Relaxed structures from a DFT study of an adlayer of NH on Si-terminated IrSi(011) (axes b < a < c)

They can include metastable forms and reference structures, such as a clean host or a free molecule. Learned potentials proposed many of the starting structures, and made any amorphous part.

A slab (HIr48NSi48), relaxed in rev-vdW-DF2 with the first 48 atoms held:
98
Lattice="13.176 0 0 -5.5698 11.9409 0 0 0 25" pbc="T T F"
Si 6.923 2.416 6
Si -0.296 2.818 6
Si 2.237 5.401 6
Si 8.194 5.803 6
Si -2.449 8.386 6
Si 3.507 8.788 6
Si 6.04 11.371 6
Si -1.179 11.774 6
Ir 0.398 0.6 6.788
Ir 4.62 2.107 6.788
Ir 8.888 3.585 6.788
Ir -0.066 5.092 6.788
Ir 4.201 6.571 6.788
Ir 8.423 8.078 6.788
Ir -0.485 9.556 6.788
Ir 3.737 11.063 6.788
Ir 6.696 0.194 7.05
Ir 10.963 1.672 7.05
Ir 2.009 3.179 7.05
Ir 6.277 4.657 7.05
Ir -2.677 6.164 7.05
Ir 1.59 7.643 7.05
Ir 5.812 9.15 7.05
Ir -3.096 10.628 7.05
Si 2.703 0.961 7.837
Si 8.66 1.364 7.837
Si 11.193 3.947 7.837
Si 3.973 4.349 7.837
Si 6.506 6.932 7.837
Si -0.713 7.334 7.837
Si 1.82 9.917 7.837
Si 7.777 10.319 7.837
Si 12.434 0.724 8.916
Si 5.215 1.126 8.916
Si 7.747 3.709 8.916
Si 0.528 4.111 8.916
Si 3.061 6.694 8.916
Si 9.018 7.096 8.916
Si -1.625 9.68 8.916
Si 4.331 10.082 8.916
Ir 10.131 0.415 9.704
Ir 1.222 1.894 9.704
Ir 5.444 3.401 9.704
Ir 9.712 4.879 9.704
Ir 0.758 6.386 9.704
Ir 5.025 7.864 9.704
Ir -3.929 9.371 9.704
Ir 0.339 10.849 9.704
Ir 7.522 1.499 9.903
Ir -1.38 2.971 9.91
Ir 2.835 4.482 9.909
Ir 7.11 5.954 9.906
Ir 2.434 8.947 9.896
Ir 6.636 10.455 9.908
Ir -2.264 11.923 9.904
Ir -1.822 7.51 9.973
Si 3.513 2.263 10.732
Si 9.501 2.643 10.742
Si -1.164 5.247 10.732
Si 4.816 5.632 10.728
Si 7.306 8.235 10.731
Si 0.157 8.646 10.734
Si 2.631 11.222 10.742
Si -4.564 11.607 10.732
Si 0.094 2.116 11.88
Si 6.131 2.459 11.88
Si 8.577 5.096 11.882
Si 1.439 5.444 11.874
Si 3.889 8.078 11.872
Si -3.302 8.424 11.858
Si -0.781 11.055 11.861
Si 5.241 11.431 11.885
Ir 1.562 7.806 12.517
Ir 6.837 0.236 12.558
Ir 10.962 1.825 12.584
Ir 2.159 3.235 12.575
Ir 6.272 4.804 12.571
Ir -2.538 6.201 12.554
Ir 5.948 9.211 12.569
Ir -3.105 10.769 12.56
Ir 4.188 1.302 12.785
Ir 8.358 2.853 12.797
Ir -0.49 4.301 12.792
Ir 3.67 5.834 12.779
Ir 7.977 7.286 12.793
Ir -1.107 8.774 12.771
Ir 3.307 10.259 12.798
Ir 7.477 11.813 12.794
Si 9.075 0.61 13.411
Si 1.855 1.025 13.402
Si 4.404 3.588 13.409
Si 10.338 4.017 13.412
Si -0.265 6.577 13.431
Si 5.638 6.999 13.41
Si 8.188 9.574 13.417
Si 1.042 9.953 13.562
N -0.343 9.639 14.547
H -0.877 10.482 14.8

A slab (HIr48NSi48), relaxed in rev-vdW-DF2 with the first 48 atoms held:
98
Lattice="13.176 0 0 -5.5698 11.9409 0 0 0 25" pbc="T T F"
Si 6.923 2.416 6
Si -0.296 2.818 6
Si 2.237 5.401 6
Si 8.194 5.803 6
Si -2.449 8.386 6
Si 3.507 8.788 6
Si 6.04 11.371 6
Si -1.179 11.774 6
Ir 0.398 0.6 6.788
Ir 4.62 2.107 6.788
Ir 8.888 3.585 6.788
Ir -0.066 5.092 6.788
Ir 4.201 6.571 6.788
Ir 8.423 8.078 6.788
Ir -0.485 9.556 6.788
Ir 3.737 11.063 6.788
Ir 6.696 0.194 7.05
Ir 10.963 1.672 7.05
Ir 2.009 3.179 7.05
Ir 6.277 4.657 7.05
Ir -2.677 6.164 7.05
Ir 1.59 7.643 7.05
Ir 5.812 9.15 7.05
Ir -3.096 10.628 7.05
Si 2.703 0.961 7.837
Si 8.66 1.364 7.837
Si 11.193 3.947 7.837
Si 3.973 4.349 7.837
Si 6.506 6.932 7.837
Si -0.713 7.334 7.837
Si 1.82 9.917 7.837
Si 7.777 10.319 7.837
Si 12.434 0.724 8.916
Si 5.215 1.126 8.916
Si 7.747 3.709 8.916
Si 0.528 4.111 8.916
Si 3.061 6.694 8.916
Si 9.018 7.096 8.916
Si -1.625 9.68 8.916
Si 4.331 10.082 8.916
Ir 10.131 0.415 9.704
Ir 1.222 1.894 9.704
Ir 5.444 3.401 9.704
Ir 9.712 4.879 9.704
Ir 0.758 6.386 9.704
Ir 5.025 7.864 9.704
Ir -3.929 9.371 9.704
Ir 0.339 10.849 9.704
Ir 7.522 1.497 9.903
Ir -1.384 2.97 9.915
Ir 2.829 4.49 9.908
Ir 7.104 5.952 9.93
Ir -1.85 7.474 9.908
Ir 2.42 8.936 9.918
Ir 6.639 10.455 9.912
Ir -2.257 11.928 9.927
Si 3.533 2.278 10.709
Si 9.497 2.645 10.739
Si -1.18 5.256 10.725
Si 7.31 8.238 10.725
Si 2.637 11.217 10.72
Si -4.556 11.598 10.744
Si 4.815 5.633 10.76
Si 0.13 8.611 10.754
Si 6.122 2.463 11.834
Si 1.412 5.488 11.841
Si 0.064 2.114 11.877
Si 8.553 5.086 11.875
Si 3.878 8.031 11.878
Si -3.261 8.444 11.877
Si -0.798 11.044 11.877
Si 5.24 11.424 11.877
Ir 6.83 0.247 12.54
Ir 2.103 3.205 12.523
Ir 10.951 1.824 12.592
Ir 6.239 4.757 12.629
Ir -2.56 6.226 12.554
Ir 1.566 7.802 12.626
Ir 5.93 9.193 12.557
Ir -3.109 10.767 12.605
Ir 4.183 1.321 12.75
Ir 8.352 2.848 12.797
Ir -0.516 4.321 12.785
Ir 3.666 5.839 12.806
Ir 7.964 7.277 12.776
Ir -1.032 8.828 12.809
Ir 3.296 10.262 12.771
Ir 7.474 11.819 12.798
Si 9.077 0.597 13.404
Si 1.871 1.012 13.417
Si 10.324 4.02 13.411
Si -0.309 6.586 13.419
Si 5.64 6.975 13.441
Si 8.178 9.556 13.406
Si 0.959 9.993 13.424
Si 4.615 3.43 13.732
N 3.081 4.2 14.116
H 2.57 4.405 14.976

A slab (HIr48NSi48), relaxed in rev-vdW-DF2 with the first 48 atoms held:
98
Lattice="13.176 0 0 -5.5698 11.9409 0 0 0 25" pbc="T T F"
Si 6.923 2.416 6
Si -0.296 2.818 6
Si 2.237 5.401 6
Si 8.194 5.803 6
Si -2.449 8.386 6
Si 3.507 8.788 6
Si 6.04 11.371 6
Si -1.179 11.774 6
Ir 0.398 0.6 6.788
Ir 4.62 2.107 6.788
Ir 8.888 3.585 6.788
Ir -0.066 5.092 6.788
Ir 4.201 6.571 6.788
Ir 8.423 8.078 6.788
Ir -0.485 9.556 6.788
Ir 3.737 11.063 6.788
Ir 6.696 0.194 7.05
Ir 10.963 1.672 7.05
Ir 2.009 3.179 7.05
Ir 6.277 4.657 7.05
Ir -2.677 6.164 7.05
Ir 1.59 7.643 7.05
Ir 5.812 9.15 7.05
Ir -3.096 10.628 7.05
Si 2.703 0.961 7.837
Si 8.66 1.364 7.837
Si 11.193 3.947 7.837
Si 3.973 4.349 7.837
Si 6.506 6.932 7.837
Si -0.713 7.334 7.837
Si 1.82 9.917 7.837
Si 7.777 10.319 7.837
Si 12.434 0.724 8.916
Si 5.215 1.126 8.916
Si 7.747 3.709 8.916
Si 0.528 4.111 8.916
Si 3.061 6.694 8.916
Si 9.018 7.096 8.916
Si -1.625 9.68 8.916
Si 4.331 10.082 8.916
Ir 10.131 0.415 9.704
Ir 1.222 1.894 9.704
Ir 5.444 3.401 9.704
Ir 9.712 4.879 9.704
Ir 0.758 6.386 9.704
Ir 5.025 7.864 9.704
Ir -3.929 9.371 9.704
Ir 0.339 10.849 9.704
Ir 7.521 1.514 9.897
Ir -1.378 2.975 9.904
Ir 2.834 4.484 9.909
Ir 7.111 5.956 9.909
Ir -1.852 7.469 9.909
Ir 6.635 10.456 9.903
Ir -2.263 11.93 9.911
Ir 2.451 8.991 9.984
Si 3.509 2.269 10.733
Si 9.502 2.65 10.74
Si -1.18 5.253 10.741
Si 4.817 5.624 10.736
Si 7.324 8.232 10.73
Si 0.12 8.624 10.73
Si 2.634 11.268 10.728
Si -4.56 11.604 10.733
Si 0.087 2.119 11.878
Si 6.116 2.469 11.876
Si 8.586 5.106 11.885
Si 1.435 5.443 11.884
Si 3.896 8.036 11.859
Si -3.254 8.442 11.88
Si -0.805 11.069 11.877
Si 5.211 11.43 11.869
Ir 6.843 0.242 12.508
Ir 5.951 9.204 12.534
Ir 10.949 1.822 12.558
Ir 2.146 3.24 12.582
Ir 6.278 4.81 12.578
Ir -2.54 6.226 12.585
Ir 1.562 7.772 12.552
Ir -3.108 10.786 12.578
Ir 4.177 1.319 12.787
Ir 8.342 2.851 12.795
Ir -0.508 4.3 12.793
Ir 3.674 5.837 12.799
Ir 7.987 7.294 12.797
Ir -1.027 8.83 12.784
Ir 3.276 10.183 12.767
Ir 7.455 11.809 12.778
Si 1.831 1.028 13.412
Si 4.402 3.596 13.416
Si 10.331 4.005 13.412
Si -0.292 6.583 13.417
Si 5.658 6.999 13.416
Si 8.194 9.578 13.406
Si 0.938 9.992 13.417
Si 9.057 0.675 13.539
N 3.775 11.264 14.562
H 3.065 11.076 15.279

A slab (HIr48NSi48), relaxed in rev-vdW-DF2 with the first 48 atoms held:
98
Lattice="13.176 0 0 -5.5698 11.9409 0 0 0 25" pbc="T T F"
Si 6.923 2.416 6
Si -0.296 2.818 6
Si 2.237 5.401 6
Si 8.194 5.803 6
Si -2.449 8.386 6
Si 3.507 8.788 6
Si 6.04 11.371 6
Si -1.179 11.774 6
Ir 0.398 0.6 6.788
Ir 4.62 2.107 6.788
Ir 8.888 3.585 6.788
Ir -0.066 5.092 6.788
Ir 4.201 6.571 6.788
Ir 8.423 8.078 6.788
Ir -0.485 9.556 6.788
Ir 3.737 11.063 6.788
Ir 6.696 0.194 7.05
Ir 10.963 1.672 7.05
Ir 2.009 3.179 7.05
Ir 6.277 4.657 7.05
Ir -2.677 6.164 7.05
Ir 1.59 7.643 7.05
Ir 5.812 9.15 7.05
Ir -3.096 10.628 7.05
Si 2.703 0.961 7.837
Si 8.66 1.364 7.837
Si 11.193 3.947 7.837
Si 3.973 4.349 7.837
Si 6.506 6.932 7.837
Si -0.713 7.334 7.837
Si 1.82 9.917 7.837
Si 7.777 10.319 7.837
Si 12.434 0.724 8.916
Si 5.215 1.126 8.916
Si 7.747 3.709 8.916
Si 0.528 4.111 8.916
Si 3.061 6.694 8.916
Si 9.018 7.096 8.916
Si -1.625 9.68 8.916
Si 4.331 10.082 8.916
Ir 10.131 0.415 9.704
Ir 1.222 1.894 9.704
Ir 5.444 3.401 9.704
Ir 9.712 4.879 9.704
Ir 0.758 6.386 9.704
Ir 5.025 7.864 9.704
Ir -3.929 9.371 9.704
Ir 0.339 10.849 9.704
Ir 7.524 1.503 9.912
Ir -1.373 2.973 9.903
Ir 7.117 5.962 9.91
Ir -1.848 7.474 9.916
Ir 2.429 8.947 9.91
Ir 6.645 10.461 9.914
Ir -2.258 11.931 9.918
Ir 2.842 4.494 9.962
Si 3.495 2.286 10.745
Si 9.508 2.656 10.735
Si 4.84 5.64 10.742
Si 0.136 8.623 10.744
Si 2.633 11.224 10.747
Si -1.169 5.254 10.757
Si 7.32 8.245 10.752
Si -4.536 11.6 10.754
Si 0.153 2.136 11.872
Si 6.148 2.507 11.874
Si 8.62 5.145 11.883
Si 1.469 5.488 11.869
Si 3.93 8.126 11.882
Si -3.22 8.493 11.893
Si -0.77 11.102 11.885
Si 5.266 11.46 11.878
Ir 6.863 0.297 12.582
Ir 10.999 1.868 12.563
Ir 6.317 4.843 12.592
Ir -2.508 6.272 12.609
Ir 1.625 7.829 12.585
Ir 5.981 9.255 12.604
Ir -3.069 10.821 12.636
Ir 2.149 3.296 12.65
Ir 4.188 1.35 12.76
Ir 8.392 2.893 12.801
Ir -0.47 4.342 12.814
Ir 3.716 5.875 12.794
Ir 8.017 7.33 12.815
Ir -0.977 8.86 12.813
Ir 3.333 10.315 12.818
Ir 7.502 11.852 12.779
Si 9.12 0.661 13.411
Si 4.449 3.62 13.409
Si 10.363 4.053 13.416
Si -0.253 6.624 13.418
Si 5.68 7.038 13.418
Si 8.229 9.615 13.429
Si 0.998 10.025 13.411
Si 1.862 1.017 13.617
N 1.609 2.401 14.602
H 2.305 2.638 15.317

A slab (H4Ir48N4Si48), relaxed in rev-vdW-DF2 with the first 48 atoms held:
104
Lattice="13.176 0 0 -5.5698 11.9409 0 0 0 25" pbc="T T F"
Si 6.923 2.416 6
Si -0.296 2.818 6
Si 2.237 5.401 6
Si 8.194 5.803 6
Si -2.449 8.386 6
Si 3.507 8.788 6
Si 6.04 11.371 6
Si -1.179 11.774 6
Ir 0.398 0.6 6.788
Ir 4.62 2.107 6.788
Ir 8.888 3.585 6.788
Ir -0.066 5.092 6.788
Ir 4.201 6.571 6.788
Ir 8.423 8.078 6.788
Ir -0.485 9.556 6.788
Ir 3.737 11.063 6.788
Ir 6.696 0.194 7.05
Ir 10.963 1.672 7.05
Ir 2.009 3.179 7.05
Ir 6.277 4.657 7.05
Ir -2.677 6.164 7.05
Ir 1.59 7.643 7.05
Ir 5.812 9.15 7.05
Ir -3.096 10.628 7.05
Si 2.703 0.961 7.837
Si 8.66 1.364 7.837
Si 11.193 3.947 7.837
Si 3.973 4.349 7.837
Si 6.506 6.932 7.837
Si -0.713 7.334 7.837
Si 1.82 9.917 7.837
Si 7.777 10.319 7.837
Si 12.434 0.724 8.916
Si 5.215 1.126 8.916
Si 7.747 3.709 8.916
Si 0.528 4.111 8.916
Si 3.061 6.694 8.916
Si 9.018 7.096 8.916
Si -1.625 9.68 8.916
Si 4.331 10.082 8.916
Ir 10.131 0.415 9.704
Ir 1.222 1.894 9.704
Ir 5.444 3.401 9.704
Ir 9.712 4.879 9.704
Ir 0.758 6.386 9.704
Ir 5.025 7.864 9.704
Ir -3.929 9.371 9.704
Ir 0.339 10.849 9.704
Ir 7.512 1.484 9.896
Ir 11.78 2.945 9.906
Ir 2.844 4.504 9.946
Ir 7.109 5.94 9.924
Ir -1.861 7.454 9.896
Ir 2.407 8.916 9.906
Ir 6.647 10.475 9.946
Ir -2.264 11.91 9.924
Si 3.518 2.257 10.687
Si 9.486 2.635 10.712
Si -1.187 5.231 10.684
Si 4.828 5.639 10.738
Si 7.321 8.228 10.687
Si 0.113 8.605 10.712
Si 2.616 11.201 10.684
Si -4.545 11.609 10.738
Si 6.058 2.37 11.826
Si 1.32 5.358 11.819
Si -3.315 8.34 11.826
Si 5.123 11.328 11.819
Si -0.001 1.944 11.851
Si 8.497 4.987 11.861
Si 3.802 7.915 11.851
Si -0.876 10.957 11.861
Ir 6.762 0.153 12.491
Ir 2.011 3.051 12.453
Ir 6.171 4.689 12.535
Ir -2.611 6.124 12.491
Ir 5.814 9.021 12.453
Ir -3.202 10.659 12.535
Ir 10.854 1.721 12.557
Ir 1.481 7.691 12.556
Ir 4.127 1.234 12.718
Ir 8.279 2.754 12.743
Ir -0.589 4.194 12.719
Ir 3.523 5.69 12.731
Ir 7.93 7.204 12.718
Ir -1.094 8.725 12.743
Ir 3.214 10.164 12.719
Ir 7.326 11.66 12.731
Si 8.996 0.494 13.399
Si 10.254 3.924 13.391
Si -0.377 6.464 13.399
Si 0.881 9.895 13.391
Si 1.87 0.869 13.548
Si 5.673 6.84 13.548
Si 4.535 3.369 13.68
Si 8.338 9.339 13.68
N 2.945 4.009 14.06
N 6.748 9.979 14.06
N 0.511 0.574 14.564
N 4.314 6.543 14.565
H -0.036 1.409 14.815
H 3.768 7.378 14.816
H 2.5 4.348 14.915
H 6.302 10.318 14.915

A slab (H4Ir48N4Si48), relaxed in rev-vdW-DF2 with the first 48 atoms held:
104
Lattice="13.176 0 0 -5.5698 11.9409 0 0 0 25" pbc="T T F"
Si 6.923 2.416 6
Si -0.296 2.818 6
Si 2.237 5.401 6
Si 8.194 5.803 6
Si -2.449 8.386 6
Si 3.507 8.788 6
Si 6.04 11.371 6
Si -1.179 11.774 6
Ir 0.398 0.6 6.788
Ir 4.62 2.107 6.788
Ir 8.888 3.585 6.788
Ir -0.066 5.092 6.788
Ir 4.201 6.571 6.788
Ir 8.423 8.078 6.788
Ir -0.485 9.556 6.788
Ir 3.737 11.063 6.788
Ir 6.696 0.194 7.05
Ir 10.963 1.672 7.05
Ir 2.009 3.179 7.05
Ir 6.277 4.657 7.05
Ir -2.677 6.164 7.05
Ir 1.59 7.643 7.05
Ir 5.812 9.15 7.05
Ir -3.096 10.628 7.05
Si 2.703 0.961 7.837
Si 8.66 1.364 7.837
Si 11.193 3.947 7.837
Si 3.973 4.349 7.837
Si 6.506 6.932 7.837
Si -0.713 7.334 7.837
Si 1.82 9.917 7.837
Si 7.777 10.319 7.837
Si 12.434 0.724 8.916
Si 5.215 1.126 8.916
Si 7.747 3.709 8.916
Si 0.528 4.111 8.916
Si 3.061 6.694 8.916
Si 9.018 7.096 8.916
Si -1.625 9.68 8.916
Si 4.331 10.082 8.916
Ir 10.131 0.415 9.704
Ir 1.222 1.894 9.704
Ir 5.444 3.401 9.704
Ir 9.712 4.879 9.704
Ir 0.758 6.386 9.704
Ir 5.025 7.864 9.704
Ir -3.929 9.371 9.704
Ir 0.339 10.849 9.704
Ir 7.511 1.487 9.897
Ir 2.827 4.469 9.898
Ir 2.424 8.935 9.887
Ir -2.26 11.919 9.884
Ir -1.364 2.993 9.963
Ir 7.122 5.978 9.963
Ir -1.837 7.501 9.95
Ir 6.652 10.49 9.954
Si 3.511 2.246 10.728
Si 9.484 2.635 10.713
Si -1.159 5.266 10.705
Si 4.797 5.625 10.709
Si 7.315 8.254 10.7
Si 0.142 8.633 10.715
Si 2.609 11.209 10.72
Si -4.541 11.613 10.716
Si 0.064 1.977 11.847
Si -3.366 8.336 11.829
Si 6.081 2.382 11.888
Si 8.528 4.972 11.85
Si 1.379 5.367 11.851
Si 3.816 8.001 11.867
Si -0.843 10.98 11.854
Si 5.138 11.324 11.857
Ir 6.784 0.158 12.53
Ir 10.884 1.725 12.516
Ir 2.106 3.134 12.523
Ir 6.191 4.724 12.521
Ir -2.565 6.101 12.47
Ir 1.485 7.726 12.482
Ir 5.914 9.09 12.473
Ir -3.192 10.698 12.474
Ir -0.546 4.12 12.723
Ir 3.601 5.763 12.742
Ir 7.929 7.112 12.724
Ir -1.181 8.701 12.723
Ir 7.328 11.683 12.739
Ir 4.14 1.213 12.772
Ir 8.309 2.777 12.765
Ir 3.237 10.174 12.758
Si 9.02 0.524 13.41
Si 4.336 3.511 13.394
Si 10.284 3.949 13.417
Si 5.563 6.941 13.42
Si 1.882 0.899 13.545
Si -0.373 6.558 13.542
Si 0.961 9.866 13.548
Si 8.112 9.547 13.56
N -0.118 5.162 14.532
N 8.364 8.144 14.533
N -0.419 9.54 14.539
N 0.518 0.577 14.552
H -0.022 1.409 14.827
H 0.863 5.032 14.815
H 9.344 7.993 14.811
H -0.961 10.372 14.809

A slab (H4Ir48N4Si48), relaxed in rev-vdW-DF2 with the first 48 atoms held:
104
Lattice="13.176 0 0 -5.5698 11.9409 0 0 0 25" pbc="T T F"
Si 6.923 2.416 6
Si -0.296 2.818 6
Si 2.237 5.401 6
Si 8.194 5.803 6
Si -2.449 8.386 6
Si 3.507 8.788 6
Si 6.04 11.371 6
Si -1.179 11.774 6
Ir 0.398 0.6 6.788
Ir 4.62 2.107 6.788
Ir 8.888 3.585 6.788
Ir -0.066 5.092 6.788
Ir 4.201 6.571 6.788
Ir 8.423 8.078 6.788
Ir -0.485 9.556 6.788
Ir 3.737 11.063 6.788
Ir 6.696 0.194 7.05
Ir 10.963 1.672 7.05
Ir 2.009 3.179 7.05
Ir 6.277 4.657 7.05
Ir -2.677 6.164 7.05
Ir 1.59 7.643 7.05
Ir 5.812 9.15 7.05
Ir -3.096 10.628 7.05
Si 2.703 0.961 7.837
Si 8.66 1.364 7.837
Si 11.193 3.947 7.837
Si 3.973 4.349 7.837
Si 6.506 6.932 7.837
Si -0.713 7.334 7.837
Si 1.82 9.917 7.837
Si 7.777 10.319 7.837
Si 12.434 0.724 8.916
Si 5.215 1.126 8.916
Si 7.747 3.709 8.916
Si 0.528 4.111 8.916
Si 3.061 6.694 8.916
Si 9.018 7.096 8.916
Si -1.625 9.68 8.916
Si 4.331 10.082 8.916
Ir 10.131 0.415 9.704
Ir 1.222 1.894 9.704
Ir 5.444 3.401 9.704
Ir 9.712 4.879 9.704
Ir 0.758 6.386 9.704
Ir 5.025 7.864 9.704
Ir -3.929 9.371 9.704
Ir 0.339 10.849 9.704
Ir 2.817 4.473 9.889
Ir 7.089 5.923 9.921
Ir -1.861 7.466 9.887
Ir 2.418 8.925 9.907
Ir 6.629 10.436 9.904
Ir -2.268 11.905 9.914
Ir 7.53 1.516 9.957
Ir -1.366 2.992 9.993
Si 3.521 2.254 10.67
Si 9.504 2.665 10.726
Si -1.188 5.276 10.701
Si 4.801 5.617 10.74
Si 7.311 8.21 10.684
Si 0.115 8.601 10.721
Si 2.639 11.208 10.684
Si -4.563 11.578 10.7
Si -0.011 1.961 11.846
Si 5.999 2.385 11.801
Si 1.332 5.381 11.819
Si 5.17 11.3 11.82
Si 8.489 4.93 11.853
Si 3.813 7.921 11.859
Si -3.325 8.314 11.866
Si -0.888 10.942 11.876
Ir 2.024 3.085 12.427
Ir 6.706 0.077 12.477
Ir 10.832 1.678 12.519
Ir -2.607 6.09 12.454
Ir 1.489 7.696 12.526
Ir 5.872 9.081 12.485
Ir -3.186 10.653 12.542
Ir 6.142 4.666 12.62
Ir 4.099 1.24 12.716
Ir 8.213 2.705 12.73
Ir -0.594 4.121 12.726
Ir 7.896 7.147 12.707
Ir 3.24 10.17 12.704
Ir 7.405 11.689 12.726
Ir 3.591 5.738 12.757
Ir -1.109 8.71 12.759
Si 1.792 0.897 13.398
Si 5.565 6.882 13.428
Si 8.118 9.419 13.385
Si 0.91 9.84 13.398
Si 10.31 3.882 13.527
Si -0.393 6.517 13.516
Si 9.236 0.356 13.681
Si 4.475 3.36 13.721
N 2.919 4.113 14.043
N 7.66 1.034 14.057
N -0.031 5.174 14.547
N 8.984 3.543 14.576
H 2.278 4.384 14.798
H 8.428 4.373 14.827
H 7.218 1.367 14.915
H -0.721 4.983 15.284

A slab (H4Ir48N4Si48), relaxed in rev-vdW-DF2 with the first 48 atoms held:
104
Lattice="13.176 0 0 -5.5698 11.9409 0 0 0 25" pbc="T T F"
Si 6.923 2.416 6
Si -0.296 2.818 6
Si 2.237 5.401 6
Si 8.194 5.803 6
Si -2.449 8.386 6
Si 3.507 8.788 6
Si 6.04 11.371 6
Si -1.179 11.774 6
Ir 0.398 0.6 6.788
Ir 4.62 2.107 6.788
Ir 8.888 3.585 6.788
Ir -0.066 5.092 6.788
Ir 4.201 6.571 6.788
Ir 8.423 8.078 6.788
Ir -0.485 9.556 6.788
Ir 3.737 11.063 6.788
Ir 6.696 0.194 7.05
Ir 10.963 1.672 7.05
Ir 2.009 3.179 7.05
Ir 6.277 4.657 7.05
Ir -2.677 6.164 7.05
Ir 1.59 7.643 7.05
Ir 5.812 9.15 7.05
Ir -3.096 10.628 7.05
Si 2.703 0.961 7.837
Si 8.66 1.364 7.837
Si 11.193 3.947 7.837
Si 3.973 4.349 7.837
Si 6.506 6.932 7.837
Si -0.713 7.334 7.837
Si 1.82 9.917 7.837
Si 7.777 10.319 7.837
Si 12.434 0.724 8.916
Si 5.215 1.126 8.916
Si 7.747 3.709 8.916
Si 0.528 4.111 8.916
Si 3.061 6.694 8.916
Si 9.018 7.096 8.916
Si -1.625 9.68 8.916
Si 4.331 10.082 8.916
Ir 10.131 0.415 9.704
Ir 1.222 1.894 9.704
Ir 5.444 3.401 9.704
Ir 9.712 4.879 9.704
Ir 0.758 6.386 9.704
Ir 5.025 7.864 9.704
Ir -3.929 9.371 9.704
Ir 0.339 10.849 9.704
Ir 7.513 1.498 9.886
Ir 11.783 2.958 9.904
Ir -1.86 7.462 9.899
Ir 6.63 10.451 9.891
Ir -2.257 11.935 9.932
Ir 2.854 4.515 9.963
Ir 7.106 5.944 9.951
Ir 2.436 8.957 9.979
Si 3.526 2.272 10.688
Si 9.486 2.635 10.728
Si -1.195 5.244 10.701
Si 7.31 8.238 10.695
Si 0.11 8.61 10.724
Si 2.632 11.244 10.695
Si -4.567 11.59 10.713
Si 4.838 5.643 10.771
Si 6.045 2.401 11.821
Si 1.334 5.387 11.828
Si 3.837 7.909 11.841
Si -0.013 2.022 11.866
Si 8.519 5.019 11.859
Si -3.297 8.376 11.874
Si -0.844 10.969 11.86
Si 5.153 11.357 11.858
Ir 6.793 0.17 12.455
Ir 2.018 3.079 12.456
Ir -2.602 6.152 12.52
Ir 5.891 9.118 12.46
Ir -3.161 10.705 12.541
Ir 10.884 1.746 12.554
Ir 6.241 4.712 12.571
Ir 1.486 7.702 12.558
Ir 4.124 1.237 12.719
Ir -0.581 4.238 12.742
Ir 7.933 7.215 12.733
Ir 3.221 10.095 12.705
Ir 7.397 11.723 12.74
Ir 8.29 2.762 12.758
Ir 3.552 5.708 12.761
Ir -1.079 8.759 12.77
Si 1.79 0.915 13.396
Si 10.261 3.938 13.404
Si -0.364 6.503 13.417
Si 8.128 9.487 13.38
Si 0.893 9.932 13.411
Si 8.999 0.568 13.529
Si 5.665 6.931 13.5
Si 4.516 3.204 13.896
N 2.975 4.014 14.053
N 5.932 3.897 14.549
N 3.719 11.149 14.542
N 4.379 6.548 14.581
H 2.481 4.348 14.883
H 3.826 7.362 14.88
H 5.769 4.656 15.225
H 2.999 10.954 15.248
